Relaxed structures: amorphous N55Si40C5 at 2.630 g/cm³

A learned potential made each cell by melting and quenching, and DFT then relaxed it at 0 K.

A cell of the glass, at a fixed density (C5N54Si39), relaxed in r2SCAN+rVV10:
98
Lattice="10.6473 0 0 0 10.6473 0 0 0 10.6473" pbc="T T T"
Si 4.649 6.543 0.201
N 3.232 10.451 0.17
N 7.265 3.954 0.282
N 7.865 0.841 0.376
C 10.488 6.128 0.405
Si 8.443 2.525 0.486
N 3.725 7.974 0.538
Si 4.761 0.431 0.647
N 1.42 3.784 0.635
Si 1.657 0.21 0.657
Si 1.741 5.552 0.672
Si 9.909 8.74 0.953
N 1.047 9.241 1.052
N 10.015 7.069 1.395
C 4.754 2.066 1.622
N 5.296 5.802 1.609
Si 6.434 4.52 1.673
N 5.766 10.036 1.698
Si 0.731 2.699 1.835
Si 2.467 8.197 1.782
Si 7.475 0 1.872
N 9.611 2.466 1.89
N 5.303 3.056 1.882
N 1.693 1.234 2.015
N 8.811 9.482 2.118
N 1.817 6.59 2.165
Si 0.142 6.775 2.911
N 7.487 1.115 3.171
N 3.279 8.893 3.191
N 6.962 4.936 3.25
Si 5.035 9.212 3.275
Si 5.252 5.857 3.428
Si 8.983 1.858 3.54
N 1.249 3.024 3.513
N 10.113 5.378 3.647
Si 2.012 1.323 3.747
Si 9.146 9.337 3.806
N 5.627 7.548 3.931
N 4.071 4.847 4.133
N 10.427 8.058 4.078
Si 8.398 4.994 4.216
N 9.683 0.386 4.265
N 5.336 10.551 4.369
Si 0.155 4.012 4.454
N 9.158 3.328 4.57
Si 2.927 3.76 4.633
N 1.568 10.487 4.583
N 7.704 9.144 4.702
N 3.303 1.951 4.775
Si 2.594 9.111 4.844
Si 7.006 0.301 4.851
Si 6.837 7.723 5.231
N 7.902 6.228 5.475
Si 0.122 10.63 5.488
Si 4.364 0.664 5.638
N 1.463 4.288 5.6
N 1.981 7.722 5.847
Si 0.25 7.772 5.803
N 3.655 9.726 6.022
N 0.419 1.55 6.309
N 10.33 9.295 6.475
N 10.455 6.26 6.692
N 5.925 7.941 6.803
Si 4.274 8.49 7.045
Si 1.158 5.144 7.078
Si 8.719 6.257 7.056
C 2.694 7.404 7.22
N 4.876 1.208 7.297
C 0.161 1.849 7.411
N 2.688 5.89 7.551
N 8.436 7.761 7.868
N 8.212 4.967 8.204
Si 9.762 8.977 8.276
Si 6.783 8.005 8.38
Si 5.41 0.009 8.533
N 9.302 0.115 8.532
N 0.568 4.114 8.451
Si 4.63 2.43 8.619
C 1.935 8.197 8.557
N 0.704 8.396 8.62
N 4.353 9.288 8.576
N 5.278 4.122 8.687
N 3.032 3.166 8.802
Si 3.598 4.863 8.759
N 6.79 9.694 8.942
Si 10.183 1.406 9.087
Si 9.599 4.377 9.123
Si 6.741 4.946 9.27
N 6.032 6.609 9.555
N 9.294 2.757 9.667
Si 1.56 3.068 9.668
N 5.219 1.207 9.774
Si 3.26 8.968 9.827
Si 8.17 10.299 9.772
N 0.981 1.365 10.03
N 9.158 8.957 10.124
N 3.251 5.578 10.308
N 9.613 5.54 10.361

A cell of the glass, at a fixed density (C5N56Si41), relaxed in r2SCAN+rVV10:
102
Lattice="10.8014 0 0 0 10.8014 0 0 0 10.8014" pbc="T T T"
Si 9.607 7.778 0.14
N 2.112 6.396 0.286
N 9.915 1.297 0.531
N 1.453 10.262 0.531
N 4.155 2.533 0.598
N 6.968 0.531 0.775
N 3.971 10.36 1.226
N 8.639 4.524 1.32
Si 5.545 6.516 1.428
N 5.693 4.801 1.741
C 6.873 1.11 1.781
Si 3.973 1.241 1.76
N 9.93 7.826 1.781
Si 4.442 3.67 1.895
Si 2.565 6.055 1.856
N 4.059 7.171 2.028
Si 10.231 1.475 2.25
Si 7.377 4.975 2.318
Si 1.702 10.463 2.274
N 2.421 1.23 2.498
N 2.923 4.281 2.474
N 6.928 6.789 2.543
Si 4.027 8.854 2.521
N 10.788 10.64 2.661
N 0.368 2.888 2.804
Si 9.845 9.213 2.905
N 4.777 2.295 2.961
N 1.424 6.577 3.081
Si 10.524 6.799 3.066
Si 2.062 2.773 3.221
N 2.431 9.142 3.219
N 8.16 9.509 3.184
Si 6.364 2.011 3.345
N 8.925 1.565 3.462
N 7.423 3.434 3.46
C 8.64 2.922 3.613
Si 6.995 8.174 3.623
N 5.352 8.955 3.745
Si 10.242 3.942 3.771
N 9.572 5.577 3.775
Si 1.607 7.886 4.236
N 10.621 8.253 4.173
Si 8.124 0.136 4.254
N 6.696 1.029 4.69
N 2.192 2.338 4.968
N 0.22 4.315 5.339
N 7.549 7.698 5.289
Si 4.913 9.049 5.499
Si 9.68 5.492 5.595
N 8.818 10.199 5.62
N 3.427 9.951 5.809
Si 3.038 0.982 5.852
N 2.033 7.207 5.933
Si 9.074 8.408 5.947
N 4.824 7.293 6.009
Si 1.635 3.578 6.086
N 8.29 4.709 6.155
Si 6.003 0.914 6.34
C 7.035 4.946 6.329
N 4.506 1.804 6.352
N 3.224 4.537 6.423
Si 6.472 6.786 6.384
N 10.019 6.956 6.419
N 6.068 9.954 6.455
Si 3.446 6.338 6.648
N 6.215 3.993 6.922
N 1.878 0.488 7.042
Si 4.546 3.482 7.037
Si 7.742 10.218 7.036
Si 0.738 7.13 7.204
Si 2.389 9.668 7.281
N 7.254 0.948 7.644
N 1.042 2.944 7.631
N 0.833 8.816 7.741
N 8.798 9.02 7.698
N 6.51 7.04 8.118
Si 1.347 1.395 8.333
N 0.986 5.859 8.389
N 3.643 6.484 8.432
C 7.858 1.995 8.504
Si 10.217 9.547 8.477
Si 6.645 3.376 8.619
N 4.826 3.183 8.751
Si 0.756 4.146 8.865
N 10.667 0.533 8.985
Si 5.036 7.348 9.047
C 3.412 9.547 8.981
N 4.453 8.908 9.312
N 7.406 4.624 9.505
Si 2.409 5.842 9.55
Si 7.208 6.315 9.523
N 2.556 1.363 9.618
Si 9.343 2.003 9.596
N 10.068 3.678 9.689
N 2.329 4.102 9.65
Si 3.496 2.84 9.844
N 8.861 6.531 10.133
N 9.956 9.23 10.191
Si 8.863 4.708 10.492
N 5.86 6.838 10.529
Si 2.9 10.605 10.476
Si 10.732 10.727 10.715

A cell of the glass, at a fixed density (C5N54Si39), relaxed in r2SCAN+rVV10:
98
Lattice="10.6473 0 0 0 10.6473 0 0 0 10.6473" pbc="T T T"
N 8.518 7.912 0.089
C 6.294 0.139 0.173
N 10.403 2.606 0.243
Si 8.655 1.698 0.271
Si 6.826 8.133 0.4
N 6.795 1.388 0.464
N 4.108 5.555 0.485
Si 1.419 2.155 0.553
N 2.596 3.444 0.818
Si 5.834 5.264 0.766
N 9.796 5.48 0.995
N 2.82 9.219 1.008
Si 1.441 8.149 1.265
N 6.298 9.702 1.291
N 8.925 0.359 1.442
Si 9.808 3.769 1.389
N 6.149 6.873 1.381
N 8.282 3.033 1.467
Si 10.571 10.569 1.471
N 5.505 3.742 1.675
Si 6.699 2.518 1.771
N 1.151 1.067 1.931
N 1.783 6.636 1.937
Si 4.473 9.043 1.932
Si 3.512 6.208 2.026
Si 3.794 3.482 2.233
C 4.941 7.372 2.168
N 0.195 9.006 2.196
Si 0.238 5.852 2.316
Si 7.697 10.326 2.438
N 0.228 4.175 2.7
N 3.625 1.87 3.002
N 3.441 4.889 3.194
N 6.52 1.45 3.255
Si 1.925 1.394 3.447
Si 9.765 8.463 3.473
N 8.3 9.238 3.51
N 4.357 9.834 3.469
N 10.047 6.768 3.59
Si 4.813 0.821 3.685
Si 0.594 3.772 4.33
N 1.785 10.465 4.287
N 1.312 2.362 4.603
Si 2.962 5.656 4.715
N 3.233 7.312 4.679
Si 4.123 8.672 4.79
C 0.968 9.83 4.857
N 1.263 5.287 4.977
Si 6.46 2.106 5.076
N 9.67 4.23 5.146
Si 10.302 5.925 5.087
N 5.583 3.594 5.18
N 5.292 0.881 5.34
N 0.06 9.034 5.258
C 5.88 8.304 5.501
N 7.851 2.018 6.204
C 4.751 3.873 6.16
N 3.765 4.887 6.156
Si 8.813 3.424 6.3
N 9.608 6.863 6.377
N 3.754 9.482 6.365
N 6.38 8.119 6.546
Si 4.668 0.283 6.79
Si 10.521 8.307 6.9
N 1.372 7.653 7.546
N 3.764 1.512 7.637
Si 8.749 6.032 7.609
Si 2.972 8.478 7.622
N 8.619 4.287 7.704
N 6.167 0.202 7.793
N 0.748 0.988 7.766
Si 3.4 5.483 7.838
Si 4.698 2.971 7.855
N 6.961 6.04 7.882
N 4.105 7.102 7.92
Si 7.359 1.501 7.95
Si 5.84 7.333 8.085
N 9.796 9.232 8.215
Si 2.299 0.886 8.361
N 6.372 2.893 8.401
Si 10.191 0.305 8.668
Si 7.119 4.446 8.675
N 4.092 4.211 8.816
N 2.778 9.77 8.752
N 2.046 5.451 9.036
N 9.731 6.37 8.985
Si 0.876 6.686 9.015
N 8.688 1.198 9.055
Si 5.895 10.087 9.298
N 6.09 8.379 9.434
Si 9.932 8.649 9.895
N 2.29 1.159 10.094
Si 3.091 4.56 10.216
N 7.27 5.123 10.304
Si 2.216 10.117 10.32
N 0.724 7.758 10.352
N 0.122 10.226 10.364
Si 8.794 6.172 10.498

A cell of the glass, at a fixed density (C5N56Si41), relaxed in r2SCAN+rVV10:
102
Lattice="10.8014 0 0 0 10.8014 0 0 0 10.8014" pbc="T T T"
N 6.121 6.131 0.053
N 0.328 10.433 0.216
Si 10.113 2.618 0.431
Si 7.767 6.713 0.435
Si 7.638 0.723 0.453
N 8.679 10.181 0.48
Si 5.519 4.629 0.592
Si 10.59 5.449 0.633
N 8.854 5.456 0.781
N 2.28 7.741 0.976
Si 3.954 8.129 1.182
N 0.665 1.929 1.279
N 6.708 3.842 1.542
Si 10.128 10.043 1.566
C 4.126 5.016 1.747
N 9.369 3.089 1.909
Si 8.292 4.368 1.93
N 7.599 7.526 2.022
N 7.258 1.165 2.131
N 0.375 5.733 2.216
Si 1.151 7.34 2.317
N 3.323 5.443 2.467
N 4.727 8.523 2.523
Si 6.406 2.527 2.581
N 0.01 8.711 2.566
Si 10.492 2.006 2.733
N 9.749 0.408 2.935
Si 6.302 8.337 3.005
N 3.726 1.106 3.352
N 8.613 5.151 3.44
Si 8.094 0.269 3.502
Si 10.315 4.879 3.554
Si 8.137 6.809 3.554
N 6.963 9.774 3.726
C 2.748 0.538 3.801
N 5.785 2.843 4.011
N 0.009 3.203 3.982
N 1.5 7.309 4.01
N 1.762 0.013 4.284
N 6.581 7.077 4.266
Si 0.081 8.332 4.312
N 9.358 7.541 4.648
Si 4.696 1.802 4.666
N 2.293 4.559 5.114
Si 1.691 6.13 5.231
N 8.008 0.534 5.286
N 10.678 5.402 5.297
Si 0.695 3.799 5.423
Si 6.563 10.299 5.356
N 5.213 0.484 5.702
N 3.667 2.295 5.932
Si 6.325 7.25 5.936
N 0.597 8.952 5.912
Si 1.218 10.56 5.893
Si 9.355 6.65 6.157
N 10.744 0.759 6.273
N 6.211 8.952 6.306
Si 2.845 3.635 6.443
Si 9.061 0.822 6.628
N 2.108 6.742 6.781
Si 4.034 0.904 6.908
N 1.217 3.108 6.875
N 7.754 6.74 6.864
N 4.822 7.047 6.896
N 2.46 0.057 7.078
Si 0.95 7.923 7.281
N 9.375 2.355 7.438
Si 0.25 1.882 7.57
N 10.291 7.012 7.564
Si 5.218 8.642 7.639
Si 3.528 6.203 7.677
N 3.578 4.459 7.763
N 8.33 9.282 7.915
C 8.91 10.378 8.142
N 4.369 9.959 8.348
Si 7.717 7.785 8.4
N 4.5 1.795 8.485
Si 2.567 10.059 8.625
N 7.113 3.371 8.673
N 1.592 8.64 8.748
Si 8.711 3.114 8.792
N 6.104 8.07 8.998
N 0.463 1.084 9.085
Si 3.651 3.344 9.108
Si 9.92 6.238 9.078
N 9.83 4.465 9.172
Si 5.984 2.475 9.371
N 3.476 6.793 9.353
Si 4.592 0.369 9.62
N 8.513 7.06 9.691
N 1.335 3.907 9.766
Si 9.861 0.101 9.852
C 2.087 2.866 9.957
N 2.941 0.105 10.141
Si 5.035 7.26 10.094
Si 1.897 7.42 10.065
N 0.385 6.601 10.242
N 6.143 0.912 10.267
N 8.887 1.762 10.284
N 4.901 3.551 10.254
C 10.779 3.991 10.252
Si 1.443 1.068 10.609

A cell of the glass, at a fixed density (C5N54Si39), relaxed in r2SCAN+rVV10:
98
Lattice="10.6473 0 0 0 10.6473 0 0 0 10.6473" pbc="T T T"
N 3.158 0.422 0.01
C 4.063 4.854 0.079
N 0.96 5.974 0.097
N 8.404 2.409 0.165
Si 2.627 6.199 0.539
Si 10.065 5.544 0.785
N 0.802 8.982 0.915
Si 9.857 2.309 1.121
C 1.78 9.577 1.134
Si 8.002 8.152 1.168
N 8 10.12 1.203
C 3.008 10.319 1.295
N 10.509 3.93 1.417
N 2.27 2.386 1.491
N 3.533 7.338 1.515
Si 4.297 8.869 1.47
N 9.343 6.933 1.661
Si 1.451 3.795 2.195
N 2.333 5.312 2.205
Si 2.771 1.037 2.61
N 9.591 1.454 2.597
N 7.345 7.775 2.833
Si 8.621 10.631 2.817
Si 3.016 6.686 3.088
N 5.054 9.044 3.063
Si 9.062 7.593 3.35
N 9.773 9.289 3.305
N 1.405 0.386 3.486
N 4.274 1.202 3.584
N 1.139 3.016 3.73
Si 0.819 9.428 3.758
N 7.211 0.303 3.912
Si 0.131 1.588 3.862
Si 5.937 7.644 3.918
N 2.162 8.156 3.861
Si 5.454 10.506 3.859
N 4.5 6.499 4.113
N 3.703 3.792 4.875
Si 1.924 3.87 4.949
N 9.343 7.099 4.903
Si 4.405 2.23 5.023
N 1.461 5.435 4.975
N 10.061 1.187 5.321
Si 4.357 5.305 5.445
Si 2.57 8.426 5.53
Si 6.922 0.79 5.63
N 6.598 7.538 5.577
N 5.453 10.415 5.594
N 1.086 9.564 5.682
N 6.033 2.336 5.76
Si 8.309 7.615 6.078
N 3.2 1.472 6.178
Si 0.478 0.484 6.364
C 1.878 1.74 6.351
N 5.834 5.006 6.353
N 1.472 3.034 6.475
N 1.405 7.516 6.49
C 0.616 8.528 6.533
Si 1.679 5.815 6.556
N 3.392 5.89 6.789
N 3.744 8.566 6.773
Si 6.356 6.498 7.023
N 8.701 9.1 6.988
Si 6.061 3.479 7.092
Si 4.84 9.871 7.083
N 7.981 6.571 7.537
Si 7.688 10.322 7.637
Si 10.135 8.978 7.89
Si 3.498 1.828 7.951
N 0.915 5.186 7.981
Si 3.734 7.112 7.955
N 0.14 10.634 8.002
N 4.76 2.94 8.138
Si 0.883 3.462 8.088
N 6.236 9.516 8.126
N 4.119 0.28 8.273
N 5.387 7.014 8.416
N 9.986 2.82 8.549
N 7.116 3.459 8.577
N 2.133 2.415 8.937
N 10.211 7.577 8.902
N 8.435 0.355 9.092
Si 10.038 1.113 9.102
Si 8.654 6.722 9.121
Si 0.991 6.53 9.151
N 2.648 7.041 9.285
Si 8.649 3.576 9.422
Si 6.102 8.298 9.375
Si 5.783 2.822 9.503
Si 4.659 0.074 9.899
N 9.018 5.218 9.985
N 7.558 7.728 10.154
N 5.955 1.259 10.256
N 4.913 4.069 10.539
Si 7.642 0.77 10.603
N 0.227 1.348 10.63
Si 1.936 1.681 10.552
N 5.111 9.152 10.558

A cell of the glass, at a fixed density (C5N56Si41), relaxed in r2SCAN+rVV10:
102
Lattice="10.8014 0 0 0 10.8014 0 0 0 10.8014" pbc="T T T"
N 2.392 4.744 -0.001
N 6.131 2.712 0.295
Si 1.166 5.965 0.343
N 1.295 9.38 0.332
N 9.941 2.408 0.378
N 10.349 5.252 0.42
Si 6.454 7.394 0.374
Si 6.129 0.97 0.665
N 7.423 6.127 0.748
Si 9.264 0.946 1.033
Si 9.948 3.82 1.406
Si 4.534 9.352 1.387
N 4.868 0.223 1.636
N 7.648 1.217 1.596
N 5.677 8.109 1.745
Si 7.142 2.92 1.795
N 1.599 6.912 1.77
Si 1.61 8.674 1.834
N 10.41 0.362 2.147
N 2.248 1.553 2.097
N 8.344 4.139 2.106
Si 7.81 5.786 2.481
N 9.03 7.085 2.474
Si 3.45 0.486 2.626
N 3.177 9.357 2.592
Si 0.716 1.547 2.837
N 0.047 3.236 2.787
C 8.767 8.27 2.882
Si 10.059 9.705 3.048
N 6.176 3.07 3.202
N 0.636 8.732 3.205
Si 3.307 2.763 3.47
Si 1.047 7.009 3.455
Si 6.154 7.793 3.494
C 5.069 3.219 3.694
N 7.632 8.641 3.67
N 6.605 6.163 3.767
N 3.596 1.1 4.243
Si 0.496 4.178 4.177
N 0.109 5.881 4.298
N 2.156 3.61 4.385
Si 3.366 8.665 4.412
N 9.386 10.339 4.441
N 0.847 0.949 4.502
N 2.441 7.186 4.493
N 5.086 8.572 4.661
Si 8.273 9.294 5.111
Si 2.373 0.634 5.365
Si 10.207 0.624 5.374
N 2.812 9.723 5.708
N 8.954 1.744 5.798
N 0.167 3.7 5.821
N 7.044 10.333 5.789
Si 6.887 6.194 5.917
Si 7.32 1.216 5.981
Si 9.943 6.62 6.033
Si 1.896 3.434 6.103
Si 2.221 6.444 6.082
N 9.372 8.336 6.134
Si 5.875 9.136 6.269
C 8.507 5.6 6.369
N 6.183 2.213 6.513
Si 9.595 3.141 6.647
N 8.28 4.191 6.739
N 2.72 4.845 6.653
N 6.748 7.74 6.749
N 2.039 1.764 6.758
N 5.723 5.143 6.751
N 0.701 6.857 6.893
N 3.571 7.164 6.919
N 10.635 0.012 6.959
Si 6.612 3.679 7.206
Si 3.359 8.887 7.192
Si 4.155 5.553 7.388
Si 9.691 9.422 7.481
N 4.879 9.559 7.682
Si 0.678 1.299 7.785
N 10.418 2.617 8.169
N 8.115 9.578 8.252
Si 0.949 7.695 8.376
Si 7.59 7.832 8.412
N 2.24 8.939 8.409
N 10.559 8.842 8.818
N 4.089 5.174 9.083
N 8.68 6.82 9.132
N 8.017 1.679 9.185
N 1.063 0.612 9.413
Si 5.307 9.417 9.392
Si 7.924 10.794 9.446
Si 6.902 3.095 9.527
Si 9.369 2.714 9.561
N 6.264 7.984 9.613
N 8.348 4.074 9.814
C 2.116 1.022 9.923
C 3.221 4.947 9.921
N 1.556 7.054 9.853
Si 2.447 8.571 10.04
Si 10.793 9.903 10.123
N 6.308 10.646 10.139
Si 8.744 5.668 10.306
N 4.002 9.07 10.55
N 9.278 10.539 10.581
